Relaxed structures: Fm-3m DyH2(111) on P63mc GaN(0001)A

3 cells of DyH2(111) on 4 of GaN(0001)A, with [11-2] along [11-20]; the film is strained by +0.5% and +0.5% in the plane and +0.0% along its normal. The learned potential PET-MAD placed the film on the substrate, for up to three pairs of terminations. DFT then relaxed up to 6 Å on each side of the interface, with the rest of the substrate held and the rest of the film rigid, and the same atoms of each slab alone.

The interface (12 Dy, 36 Ga, 24 H and 36 N atoms), relaxed in r2SCAN+rVV10:
108
Lattice="6.3647 0 0 -3.1824 5.512 0 0 0 48" pbc="T T F"
N 1.593 0.886 6.881
N -0.026 3.689 6.883
N 3.21 3.69 6.881
Ga -1.589 4.594 7.426
Ga 0.217 1.96 7.489
Ga 2.969 1.961 7.487
Ga 1.592 4.343 7.488
N -0.011 1.831 9.422
N 3.195 1.831 9.421
N -1.59 4.594 9.445
N 1.592 4.606 9.421
Ga 1.593 0.893 10.056
Ga 4.774 0.918 10.054
Ga -0.022 3.688 10.056
Ga 3.207 3.688 10.056
N 1.591 0.919 12.005
N 4.774 0.919 12.005
N 0 3.675 12.005
N 3.182 3.675 12.005
Ga 0 1.837 12.643
Ga 3.182 1.837 12.643
Ga -1.591 4.593 12.643
Ga 1.591 4.593 12.643
N 0 1.837 14.596
N 3.182 1.837 14.596
N -1.591 4.593 14.596
N 1.591 4.593 14.596
Ga 1.591 0.919 15.235
Ga 4.774 0.919 15.235
Ga 0 3.675 15.235
Ga 3.182 3.675 15.235
N 1.591 0.919 17.187
N 4.774 0.919 17.187
N 0 3.675 17.187
N 3.182 3.675 17.187
Ga 0 1.837 17.826
Ga 3.182 1.837 17.826
Ga -1.591 4.593 17.826
Ga 1.591 4.593 17.826
N 0 1.837 19.779
N 3.182 1.837 19.779
N -1.591 4.593 19.779
N 1.591 4.593 19.779
Ga 1.591 0.919 20.418
Ga 4.774 0.919 20.418
Ga 0 3.675 20.418
Ga 3.182 3.675 20.418
N 1.591 0.919 22.37
N 4.774 0.919 22.37
N 0 3.675 22.37
N 3.182 3.675 22.37
Ga 0 1.837 23.009
Ga 3.182 1.837 23.009
Ga -1.591 4.593 23.009
Ga 1.591 4.593 23.009
N -0.005 1.839 24.964
N 3.172 1.839 24.969
N -1.588 4.583 24.965
N 1.594 4.607 24.952
Ga 1.578 0.909 25.574
Ga 4.768 0.921 25.606
Ga 0.025 3.679 25.599
Ga 3.168 3.685 25.59
N 1.564 0.886 27.54
N 0.058 3.688 27.542
N 4.753 0.947 27.559
N 3.16 3.693 27.55
Ga 3.135 1.846 28.085
Ga -1.563 4.544 28.081
Ga -0.007 1.856 28.2
Ga 1.611 4.663 28.409
H 2.834 1.869 29.756
H -1.438 4.288 29.758
N 0.008 1.855 30.097
Dy 0.851 0.104 31.194
Dy 4.43 1.699 31.183
Dy 0.964 3.532 31.242
H 3.203 3.496 31.828
H -0.174 5.449 31.837
H 2.067 5.424 32.067
H 0.014 1.882 32.293
H 4.211 1.769 33.446
H 1.034 3.65 33.48
H -2.183 5.461 33.452
Dy 3.172 3.595 34.189
Dy -0.082 5.474 34.193
Dy -0.021 1.825 34.301
H 2.075 5.452 34.94
H 2.1 1.791 34.961
H -1.11 3.645 34.961
H -0.041 1.791 36.449
H 3.142 3.628 36.449
H -0.041 5.465 36.449
Dy 2.081 1.79 37.19
Dy -1.101 3.627 37.19
Dy 2.081 5.465 37.19
H 4.202 1.791 37.959
H 1.02 3.629 37.959
H -2.163 5.466 37.959
H 2.082 1.789 39.482
H -1.101 3.627 39.482
H 2.082 5.464 39.482
Dy 4.206 1.79 40.15
Dy 1.023 3.627 40.15
Dy -2.159 5.464 40.15
H -0.041 1.793 41.073
H 3.142 3.631 41.073
H -0.04 5.468 41.073

The strained slab of Fm-3m DyH2(111) alone (12 Dy and 24 H atoms), relaxed in r2SCAN+rVV10:
36
Lattice="6.3647 0 0 -3.1824 5.512 0 0 0 24" pbc="T T F"
H 2.078 1.8 6.705
H -1.104 3.637 6.705
H 2.078 5.474 6.705
Dy 4.2 1.8 7.643
Dy 1.017 3.637 7.643
Dy -2.165 5.474 7.643
H -0.043 1.8 8.251
H 3.139 3.637 8.251
H -0.043 5.475 8.251
H 4.201 1.8 9.789
H 1.018 3.638 9.789
H -2.164 5.475 9.789
Dy -0.043 1.799 10.518
Dy 3.139 3.636 10.518
Dy -0.043 5.474 10.518
H 2.078 1.799 11.281
H -1.104 3.636 11.281
H 2.078 5.474 11.281
H -0.041 1.802 12.753
H 3.141 3.639 12.753
H -0.041 5.477 12.753
Dy 2.081 1.801 13.494
Dy -1.102 3.638 13.494
Dy 2.081 5.476 13.494
H 4.202 1.803 14.263
H 1.019 3.64 14.263
H -2.163 5.477 14.263
H 2.081 1.801 15.785
H -1.101 3.638 15.785
H 2.081 5.475 15.785
Dy 4.205 1.801 16.453
Dy 1.023 3.638 16.453
Dy -2.159 5.476 16.453
H -0.041 1.805 17.376
H 3.141 3.642 17.376
H -0.041 5.479 17.376

The interface (12 Dy, 36 Ga, 24 H and 36 N atoms), relaxed in r2SCAN+rVV10:
108
Lattice="6.3647 0 0 -3.1824 5.512 0 0 0 50.4" pbc="T T F"
Ga 3.207 3.675 7.261
N 3.183 3.672 9.193
N 1.587 0.918 9.34
N 4.774 0.918 9.339
N -0.002 3.671 9.341
Ga -0.001 1.836 9.734
Ga 3.182 1.805 9.785
Ga -1.565 4.608 9.786
Ga 1.565 4.607 9.783
N 0.001 1.837 11.798
N 3.183 1.847 11.794
N -1.599 4.588 11.794
N 1.6 4.588 11.793
Ga 1.589 0.92 12.366
Ga 4.778 0.92 12.365
Ga 0.001 3.671 12.366
Ga 3.183 3.675 12.39
N 1.591 0.919 14.349
N 4.774 0.919 14.349
N 0 3.675 14.349
N 3.182 3.675 14.349
Ga 0 1.837 14.989
Ga 3.182 1.837 14.989
Ga -1.591 4.593 14.989
Ga 1.591 4.593 14.989
N 0 1.837 16.941
N 3.182 1.837 16.941
N -1.591 4.593 16.941
N 1.591 4.593 16.941
Ga 1.591 0.919 17.58
Ga 4.774 0.919 17.58
Ga 0 3.675 17.58
Ga 3.182 3.675 17.58
N 1.591 0.919 19.532
N 4.774 0.919 19.532
N 0 3.675 19.532
N 3.182 3.675 19.532
Ga 0 1.837 20.171
Ga 3.182 1.837 20.171
Ga -1.591 4.593 20.171
Ga 1.591 4.593 20.171
N 0 1.837 22.124
N 3.182 1.837 22.124
N -1.591 4.593 22.124
N 1.591 4.593 22.124
Ga 1.591 0.919 22.763
Ga 4.774 0.919 22.763
Ga 0 3.675 22.763
Ga 3.182 3.675 22.763
N 1.591 0.919 24.715
N 4.774 0.919 24.715
N 0 3.675 24.715
N 3.182 3.675 24.715
Ga 0 1.837 25.354
Ga 3.182 1.837 25.354
Ga -1.591 4.593 25.354
Ga 1.591 4.593 25.354
N 0.009 1.837 27.335
N 3.19 1.836 27.316
N -1.578 4.584 27.312
N 1.582 4.588 27.306
Ga 1.605 0.899 27.912
Ga 4.778 0.9 27.923
Ga 3.18 3.691 27.929
Ga 0.005 3.682 27.986
N 3.184 3.689 29.844
N 1.628 0.89 29.902
N 4.783 0.921 29.887
N -0.01 3.667 29.966
Ga 0.028 1.819 30.392
Ga 3.21 1.88 30.36
Ga -1.631 4.555 30.693
Dy 1.639 4.624 31.158
H -0.078 1.383 32.095
H 3.221 2.077 32.067
H 0.088 4.621 32.933
Dy 1.838 0.774 33.24
Dy -1.259 2.88 33.289
H 3.795 1.297 34.044
H 0.732 2.49 33.997
H -2.303 4.564 34.048
H 1.887 0.846 35.444
H -1.279 2.781 35.465
H 1.883 4.556 35.584
Dy 4.048 0.876 36.185
Dy 0.867 2.734 36.207
Dy -2.389 4.581 36.228
H -0.23 0.905 36.944
H 2.963 2.716 36.928
H -0.224 4.565 36.928
H 4.02 0.892 38.429
H 0.838 2.73 38.429
H -2.344 4.567 38.429
Dy -0.222 0.892 39.171
Dy 2.96 2.729 39.171
Dy -0.222 4.566 39.171
H 1.898 0.893 39.94
H -1.284 2.73 39.94
H 1.898 4.568 39.94
H -0.222 0.891 41.462
H 2.961 2.728 41.462
H -0.222 4.566 41.462
Dy 1.902 0.891 42.13
Dy -1.28 2.729 42.13
Dy 1.902 4.566 42.13
H 4.021 0.895 43.053
H 0.838 2.732 43.053
H -2.344 4.57 43.053
